Relaxed crystal structures

Mn6PtSi (P-6m2), relaxed in r2SCAN:
{"group": "P-6m2", "cell": {"a": 5.476, "c": 4.411}, "sites": [["Mn", "3j", 0.8316, 0.1684, 0], ["Mn", "3k", 0.169, 0.831, 0.5], ["Si", "1c", "1/3", "2/3", 0], ["Pt", "1f", "2/3", "1/3", 0.5]]}

Mn3Cu4Si (P-6m2), relaxed in r2SCAN:
{"group": "P-6m2", "cell": {"a": 5.241, "c": 4.234}, "sites": [["Cu", "3j", 0.8308, 0.1692, 0], ["Mn", "3k", 0.1664, 0.8336, 0.5], ["Si", "1c", "1/3", "2/3", 0], ["Cu", "1f", "2/3", "1/3", 0.5]]}

Sc2Mn3Si (C2), relaxed in r2SCAN:
{"group": "C2", "cell": {"a": 8.892, "b": 5.205, "c": 5.138, "beta": 123.96}, "sites": [["Sc", "4c", 0.1264, 0, 0.881], ["Mn", "2a", 0, 0.4995, 0], ["Mn", "4c", 0.2466, 0.2713, 0.4968], ["Si", "2b", 0, 0.5335, 0.5]]}
